Relaxed structures: Fm-3m CaF2(111) on P63mc CdBr2(0001) [4H polytype]

1 cell of CaF2(111) on 1 of CdBr2(0001), with [01-1] along [11-20]; the film is strained by +4.0% and +4.0% in the plane and −3.6% along its normal. The learned potential PET-MAD placed the film on the substrate, for up to three pairs of terminations. DFT then relaxed up to 6 Å on each side of the interface, with the rest of the substrate held and the rest of the film rigid, and the same atoms of each slab alone.

The interface (8 Br, 6 Ca, 4 Cd and 12 F atoms), relaxed in r2SCAN+rVV10:
30
Lattice="3.99 0 0 -1.995 3.4554 0 0 0 56" pbc="T T F"
Br 0 2.3 7.471
Cd 1.996 1.148 9.031
Br 1.995 3.451 10.592
Br 1.995 1.152 13.735
Cd 0 2.304 15.306
Br 0 0 16.876
Br 0 2.304 20.041
Cd 1.995 1.152 21.612
Br 0 0 23.182
Br 1.983 1.147 26.32
Cd -0.012 2.299 27.884
Br 1.983 3.45 29.427
F -0.01 2.291 31.995
Ca 1.986 3.442 32.718
F 1.984 1.139 33.438
F 1.984 3.442 34.998
Ca 1.983 1.138 35.72
F -0.011 2.29 36.436
F 1.983 1.138 38.02
Ca -0.012 2.29 38.736
F 1.983 3.442 39.452
F -0.012 2.29 41.039
Ca 1.983 3.442 41.755
F 1.983 1.138 42.471
F 1.985 3.442 44.059
Ca 1.982 1.135 44.778
F -0.01 2.292 45.502
F 1.987 1.143 47.057
Ca -0.008 2.291 47.789
F 1.985 3.449 48.526

The strained slab of Fm-3m CaF2(111) alone (6 Ca and 12 F atoms), relaxed in r2SCAN+rVV10:
18
Lattice="3.99 0 0 -1.995 3.4554 0 0 0 30.24" pbc="T T F"
F -0.006 2.295 6.84
Ca 1.981 3.444 7.575
F 1.986 1.14 8.308
F 1.983 3.444 9.863
Ca 1.982 1.135 10.586
F -0.013 2.289 11.306
F 1.981 1.138 12.895
Ca -0.015 2.289 13.611
F 1.981 3.442 14.327
F -0.014 2.29 15.913
Ca 1.981 3.441 16.629
F 1.981 1.138 17.346
F 1.983 3.442 18.934
Ca 1.979 1.134 19.653
F -0.013 2.292 20.377
F 1.984 1.143 21.932
Ca -0.01 2.29 22.664
F 1.982 3.449 23.4
